Relaxed structures from a DFT study of MoCl5 adsorbed on bare bixbyite Y2O3(111)

They can include metastable forms and reference structures, such as a clean host or a free molecule. Learned potentials proposed many of the starting structures, and made any amorphous part.

A slab (Cl5MoO72Y48, net moment 1 μB), relaxed in r2SCAN+rVV10 with the first 40 atoms held:
126
Lattice="14.9658 0 0 -7.4829 12.9608 0 0 0 29" pbc="T T F"
O -0.028 6.558 5
O -1.793 9.699 5
O 1.81 9.658 5.001
O 3.585 6.307 5.317
O -3.818 6.697 5.316
O 0.222 12.912 5.317
O 9.199 3.11 5.449
O 7.665 6.412 5.45
O 10.955 0.029 5.457
O 5.573 3.434 5.451
O 2.027 3.454 5.459
O 9.457 9.473 5.458
Y 7.277 2.026 5.811
Y 9.565 5.29 5.811
Y 5.596 5.64 5.811
Y -0.003 8.639 5.75
Y -1.866 5.791 5.893
Y 3.393 8.45 5.894
Y -1.538 11.675 5.894
Y 11.103 2.109 6.04
Y 3.754 2.286 6.041
Y 1.62 5.535 6.039
Y 7.582 8.562 6.041
Y -3.504 8.785 6.039
Y 1.873 11.597 6.039
Y 0.318 2.337 6.259
Y -5.621 11.512 6.259
Y 5.294 12.068 6.259
O 1.976 0.774 6.368
O 13.301 1.325 6.368
O 7.161 10.857 6.368
O 5.379 0.816 6.641
O 11.563 4.25 6.64
O 5.496 7.889 6.642
O -0.355 4.382 6.806
O 3.86 10.463 6.805
O -3.515 11.072 6.805
O -1.696 7.598 7.076
O 1.743 7.694 7.076
O -0.058 10.624 7.076
O 7.546 2.277 7.979
O 5.679 5.267 7.976
O 9.194 5.394 7.974
O 10.993 1.895 8.213
O 3.624 2.475 8.215
O 7.818 8.574 8.212
O 0.283 2.124 8.443
O 2.013 5.12 8.358
O -4.056 8.642 8.366
O -5.798 11.65 8.447
O 2.029 12.135 8.357
O 5.511 12.17 8.443
Y 5.571 1.329 8.809
Y 13.13 1.421 8.808
Y 10.988 4.154 8.811
Y 5.849 7.456 8.81
Y 7.176 10.669 8.834
Y 2.131 0.881 8.858
Y 0.003 4.347 9.018
Y 7.463 4.31 9.018
Y -3.729 10.782 9.046
Y 3.731 10.809 9.02
Y 9.098 1.169 9.226
Y 3.947 4.467 9.232
Y 1.876 7.245 9.181
Y 9.368 7.286 9.204
Y -2.147 7.731 9.211
Y 0.29 10.913 9.213
O -0.239 6.551 9.574
O 1.988 9.463 9.599
O -1.686 9.917 9.638
O -2.02 3.523 9.686
O 5.443 9.471 9.675
O -3.448 12.938 9.695
O 7.141 0.062 9.819
O 3.998 6.717 9.828
O 11.286 6.116 9.852
O 9.261 3.346 10.045
O 5.74 3.228 10.062
O 7.402 6.356 10.055
O 13.209 0.979 10.959
O 1.689 1.091 10.983
O 7.548 10.97 10.962
O 3.614 11.158 11.24
O 0.231 4.303 11.277
O -3.963 10.482 11.265
O 9.466 0.753 11.414
O 3.354 4.381 11.393
O 9.566 7.821 11.396
O 1.737 7.343 11.53
O -2.037 7.73 11.507
O 0.308 10.741 11.634
Y -0.165 6.429 11.77
Y 2.179 9.545 11.797
Y -1.6 3.024 11.936
Y -1.843 10.001 11.863
Y 7.365 0.047 11.993
Y 3.85 6.521 12.01
Y 11.09 6.471 12.012
Y 5.601 10 11.987
Y -3.978 12.814 12.005
Y 11.558 0.196 12.151
Y 1.837 2.897 12.234
Y 9.329 2.996 12.206
Y 5.374 3.329 12.233
Y 7.639 6.599 12.226
Y 9.021 9.927 12.174
Y -7.472 12.945 12.268
O 9.358 5.195 12.514
O 7.269 2.211 12.57
O 5.748 5.504 12.579
O 4.01 8.607 12.56
O -1.983 12.087 12.555
O 3.781 1.945 12.747
O 11.393 2.418 12.67
O 7.246 8.68 12.698
O -0.036 2.049 13.009
O -5.697 11.907 13.033
O 5.664 11.952 13.013
O -1.862 5.407 13.116
Cl -0.495 8.178 14.013
Cl 0.813 5.128 14.408
Mo -1.494 5.856 14.823
Cl -3.639 6.973 14.862
Cl -2.204 3.895 15.693
Cl -0.943 6.73 16.869

A slab (Cl5MoO72Y48, net moment 1 μB), relaxed in r2SCAN+rVV10 with the first 40 atoms held:
126
Lattice="14.9658 0 0 -7.4829 12.9608 0 0 0 29" pbc="T T F"
O -0.028 6.558 5
O -1.793 9.699 5
O 1.81 9.658 5.001
O 3.585 6.307 5.317
O -3.818 6.697 5.316
O 0.222 12.912 5.317
O 9.199 3.11 5.449
O 7.665 6.412 5.45
O 10.955 0.029 5.457
O 5.573 3.434 5.451
O 2.027 3.454 5.459
O 9.457 9.473 5.458
Y 7.277 2.026 5.811
Y 9.565 5.29 5.811
Y 5.596 5.64 5.811
Y -0.003 8.639 5.75
Y -1.866 5.791 5.893
Y 3.393 8.45 5.894
Y -1.538 11.675 5.894
Y 11.103 2.109 6.04
Y 3.754 2.286 6.041
Y 1.62 5.535 6.039
Y 7.582 8.562 6.041
Y -3.504 8.785 6.039
Y 1.873 11.597 6.039
Y 0.318 2.337 6.259
Y -5.621 11.512 6.259
Y 5.294 12.068 6.259
O 1.976 0.774 6.368
O 13.301 1.325 6.368
O 7.161 10.857 6.368
O 5.379 0.816 6.641
O 11.563 4.25 6.64
O 5.496 7.889 6.642
O -0.355 4.382 6.806
O 3.86 10.463 6.805
O -3.515 11.072 6.805
O -1.696 7.598 7.076
O 1.743 7.694 7.076
O -0.058 10.624 7.076
O 7.542 2.296 7.973
O 5.672 5.282 7.981
O 9.2 5.407 7.972
O 11.002 1.901 8.206
O 3.625 2.481 8.218
O 7.81 8.577 8.213
O 0.295 2.098 8.447
O 2.01 5.133 8.36
O -4.064 8.659 8.361
O -5.791 11.649 8.445
O 2.025 12.137 8.352
O 5.504 12.156 8.442
Y 2.142 0.875 8.819
Y 5.586 1.35 8.819
Y 13.127 1.405 8.849
Y 11.015 4.166 8.805
Y 5.841 7.465 8.811
Y 7.168 10.669 8.836
Y 0.008 4.32 9.017
Y 7.477 4.333 9.018
Y -3.725 10.784 9.024
Y 3.719 10.804 9.037
Y 9.112 1.195 9.176
Y 3.943 4.488 9.232
Y 1.824 7.253 9.214
Y 9.374 7.301 9.224
Y -2.146 7.729 9.184
Y 0.281 10.924 9.205
O -0.28 6.511 9.591
O 1.969 9.458 9.639
O -1.713 9.905 9.563
O -2.007 3.508 9.677
O 5.441 9.474 9.683
O -3.43 12.942 9.709
O 7.147 0.083 9.834
O 11.306 6.143 9.82
O 3.958 6.741 9.83
O 5.743 3.255 10.05
O 9.285 3.378 10.036
O 7.405 6.37 10.059
O 13.185 0.935 10.98
O 1.717 1.026 10.971
O 7.558 10.967 10.96
O 0.367 4.248 11.233
O 9.512 0.782 11.328
O -3.873 10.609 11.327
O 3.592 11.156 11.252
O 3.397 4.384 11.418
O 9.599 7.868 11.386
O -1.981 7.81 11.54
O 0.197 10.746 11.517
O 1.644 7.347 11.68
Y -0.313 6.293 11.779
Y -1.839 9.933 11.793
Y 2.135 9.593 11.861
Y 7.599 0.1 11.991
Y -1.637 3.105 11.99
Y 11.206 6.365 11.995
Y 3.835 6.552 12.004
Y 5.593 10.003 11.994
Y -4.071 12.844 11.964
Y 11.541 0.179 12.221
Y 1.864 2.856 12.157
Y 9.382 3.041 12.204
Y 5.412 3.361 12.217
Y 7.672 6.63 12.226
Y 9.022 9.926 12.174
Y 14.927 0.005 12.274
O 7.318 2.23 12.471
O -2.039 5.187 12.554
O 9.377 5.23 12.561
O 5.76 5.544 12.57
O 3.987 8.63 12.554
O 3.854 1.895 12.683
O 11.37 2.348 12.713
O 7.264 8.707 12.724
O 0.024 2.081 13.018
O -5.715 11.939 13.01
O 5.675 11.931 13.038
O -1.807 12.062 13.151
Cl 1.132 11.905 14.249
Cl -1.626 9.38 14.46
Mo -1.538 11.887 14.934
Cl 6.157 1.147 15.415
Cl -3.702 11.829 15.567
Cl -0.606 11.185 16.904

A slab (Cl5MoO72Y48, net moment 1 μB), relaxed in r2SCAN+rVV10 with the first 40 atoms held:
126
Lattice="14.9658 0 0 -7.4829 12.9608 0 0 0 29" pbc="T T F"
O -0.028 6.558 5
O -1.793 9.699 5
O 1.81 9.658 5.001
O 3.585 6.307 5.317
O -3.818 6.697 5.316
O 0.222 12.912 5.317
O 9.199 3.11 5.449
O 7.665 6.412 5.45
O 10.955 0.029 5.457
O 5.573 3.434 5.451
O 2.027 3.454 5.459
O 9.457 9.473 5.458
Y 7.277 2.026 5.811
Y 9.565 5.29 5.811
Y 5.596 5.64 5.811
Y -0.003 8.639 5.75
Y -1.866 5.791 5.893
Y 3.393 8.45 5.894
Y -1.538 11.675 5.894
Y 11.103 2.109 6.04
Y 3.754 2.286 6.041
Y 1.62 5.535 6.039
Y 7.582 8.562 6.041
Y -3.504 8.785 6.039
Y 1.873 11.597 6.039
Y 0.318 2.337 6.259
Y -5.621 11.512 6.259
Y 5.294 12.068 6.259
O 1.976 0.774 6.368
O 13.301 1.325 6.368
O 7.161 10.857 6.368
O 5.379 0.816 6.641
O 11.563 4.25 6.64
O 5.496 7.889 6.642
O -0.355 4.382 6.806
O 3.86 10.463 6.805
O -3.515 11.072 6.805
O -1.696 7.598 7.076
O 1.743 7.694 7.076
O -0.058 10.624 7.076
O 7.557 2.282 7.974
O 5.687 5.282 7.978
O 9.213 5.405 7.983
O 10.995 1.899 8.211
O 3.625 2.482 8.21
O 7.817 8.561 8.215
O 2.028 12.148 8.349
O 0.282 2.111 8.442
O 2.014 5.154 8.361
O -4.043 8.643 8.367
O -5.812 11.656 8.439
O 5.504 12.147 8.433
Y 5.576 1.337 8.812
Y 11.018 4.16 8.809
Y 5.845 7.435 8.826
Y 7.178 10.662 8.782
Y 2.126 0.894 8.87
Y 13.128 1.407 8.85
Y 0.003 4.334 9.033
Y 7.491 4.309 9.015
Y -3.755 10.79 9.014
Y 3.718 10.81 8.995
Y 9.113 1.184 9.232
Y 3.955 4.473 9.188
Y 1.84 7.262 9.226
Y 9.395 7.295 9.239
Y -2.105 7.739 9.224
Y 0.26 10.961 9.18
O 1.938 9.505 9.576
O -1.713 9.936 9.593
O -2.016 3.501 9.674
O -0.248 6.536 9.673
O 5.444 9.463 9.651
O -3.445 12.94 9.681
O 7.139 0.089 9.835
O 11.341 6.156 9.833
O 3.972 6.73 9.916
O 5.768 3.233 10.046
O 9.289 3.357 10.062
O 7.411 6.344 10.062
O 7.547 10.954 10.93
O 13.165 0.906 10.973
O 1.694 1.067 10.996
O 0.348 4.219 11.21
O -4.003 10.511 11.228
O 3.677 11.029 11.238
O 3.414 4.32 11.319
O 9.483 0.702 11.387
O 9.567 7.813 11.428
O 1.747 7.489 11.625
O 0.244 10.754 11.564
O -1.944 7.849 11.714
Y 2.044 9.669 11.761
Y -1.907 10.072 11.777
Y -0.224 6.248 11.911
Y 5.709 10.08 11.857
Y 7.386 0.067 12.022
Y -1.643 3.079 11.987
Y 11.236 6.351 12.007
Y -3.993 12.836 11.996
Y 3.682 6.272 12.083
Y 11.529 0.138 12.235
Y 9.38 2.989 12.231
Y 5.412 3.313 12.217
Y 7.664 6.583 12.22
Y 9.023 9.913 12.156
Y 0.015 0.028 12.262
Y 1.836 2.918 12.284
O -2.016 5.166 12.548
O 7.311 2.219 12.575
O 9.384 5.193 12.576
O 5.701 5.528 12.573
O -1.985 12.121 12.563
O 3.825 1.945 12.721
O 11.369 2.292 12.743
O 7.17 8.671 12.675
O -0.023 2.055 13.04
O -5.702 11.887 13.025
O 5.722 11.885 13.004
O 3.952 8.805 13.203
Cl 1.781 5.301 13.913
Cl 2.42 11.245 14.199
Mo 3.683 9.147 14.898
Cl 4.712 7.26 15.658
Cl 1.678 8.468 15.683
Cl 4.987 10.486 16.129

A slab (Cl5MoO72Y48, net moment 1 μB), relaxed in r2SCAN+rVV10 with the first 40 atoms held:
126
Lattice="14.9658 0 0 -7.4829 12.9608 0 0 0 29" pbc="T T F"
O -0.028 6.558 5
O -1.793 9.699 5
O 1.81 9.658 5.001
O 3.585 6.307 5.317
O -3.818 6.697 5.316
O 0.222 12.912 5.317
O 9.199 3.11 5.449
O 7.665 6.412 5.45
O 10.955 0.029 5.457
O 5.573 3.434 5.451
O 2.027 3.454 5.459
O 9.457 9.473 5.458
Y 7.277 2.026 5.811
Y 9.565 5.29 5.811
Y 5.596 5.64 5.811
Y -0.003 8.639 5.75
Y -1.866 5.791 5.893
Y 3.393 8.45 5.894
Y -1.538 11.675 5.894
Y 11.103 2.109 6.04
Y 3.754 2.286 6.041
Y 1.62 5.535 6.039
Y 7.582 8.562 6.041
Y -3.504 8.785 6.039
Y 1.873 11.597 6.039
Y 0.318 2.337 6.259
Y -5.621 11.512 6.259
Y 5.294 12.068 6.259
O 1.976 0.774 6.368
O 13.301 1.325 6.368
O 7.161 10.857 6.368
O 5.379 0.816 6.641
O 11.563 4.25 6.64
O 5.496 7.889 6.642
O -0.355 4.382 6.806
O 3.86 10.463 6.805
O -3.515 11.072 6.805
O -1.696 7.598 7.076
O 1.743 7.694 7.076
O -0.058 10.624 7.076
O 7.557 2.282 7.974
O 5.687 5.282 7.978
O 9.213 5.405 7.983
O 10.995 1.899 8.211
O 3.625 2.482 8.21
O 7.817 8.561 8.215
O 2.027 12.148 8.349
O 0.282 2.111 8.442
O 2.014 5.154 8.361
O -4.043 8.643 8.367
O -5.812 11.656 8.439
O 5.504 12.147 8.433
Y 5.575 1.337 8.812
Y 13.128 1.407 8.85
Y 11.018 4.16 8.809
Y 5.845 7.435 8.827
Y 7.178 10.661 8.782
Y 2.126 0.893 8.869
Y 0.002 4.334 9.033
Y 7.491 4.309 9.015
Y -3.755 10.79 9.014
Y 3.718 10.81 8.995
Y 9.113 1.184 9.232
Y 3.955 4.473 9.188
Y 1.84 7.262 9.226
Y 9.395 7.295 9.239
Y -2.105 7.739 9.224
Y 0.26 10.961 9.179
O 1.938 9.504 9.575
O -1.713 9.936 9.593
O -2.016 3.501 9.674
O -0.248 6.535 9.673
O 5.443 9.463 9.651
O -3.445 12.939 9.681
O 7.139 0.089 9.835
O 11.341 6.156 9.833
O 3.971 6.729 9.916
O 5.767 3.233 10.046
O 9.289 3.357 10.062
O 7.411 6.344 10.062
O 7.546 10.954 10.93
O 13.165 0.906 10.973
O 1.693 1.066 10.995
O 0.347 4.219 11.21
O -4.004 10.511 11.228
O 3.676 11.029 11.238
O 3.413 4.319 11.319
O 9.482 0.702 11.387
O 9.567 7.813 11.428
O 1.746 7.488 11.625
O 0.244 10.754 11.563
O -1.944 7.848 11.713
Y 2.043 9.669 11.759
Y -1.907 10.071 11.777
Y -0.224 6.248 11.911
Y 5.708 10.08 11.858
Y 7.386 0.066 12.022
Y -1.643 3.079 11.987
Y 11.236 6.351 12.007
Y -3.993 12.836 11.996
Y 3.681 6.271 12.083
Y 11.529 0.139 12.235
Y 9.379 2.989 12.231
Y 5.411 3.313 12.217
Y 7.664 6.583 12.22
Y 9.022 9.913 12.156
Y 0.015 0.027 12.262
Y 1.836 2.917 12.284
O -2.017 5.166 12.548
O 7.311 2.219 12.575
O 9.384 5.193 12.576
O 5.7 5.527 12.573
O -1.985 12.121 12.563
O 3.824 1.945 12.721
O 11.368 2.292 12.743
O 7.17 8.671 12.675
O -0.024 2.055 13.04
O -5.703 11.887 13.025
O 5.721 11.885 13.004
O 3.947 8.805 13.201
Cl 1.78 5.298 13.912
Cl 2.417 11.245 14.198
Mo 3.669 9.142 14.896
Cl 4.692 7.251 15.655
Cl 1.659 8.466 15.669
Cl 4.971 10.474 16.137
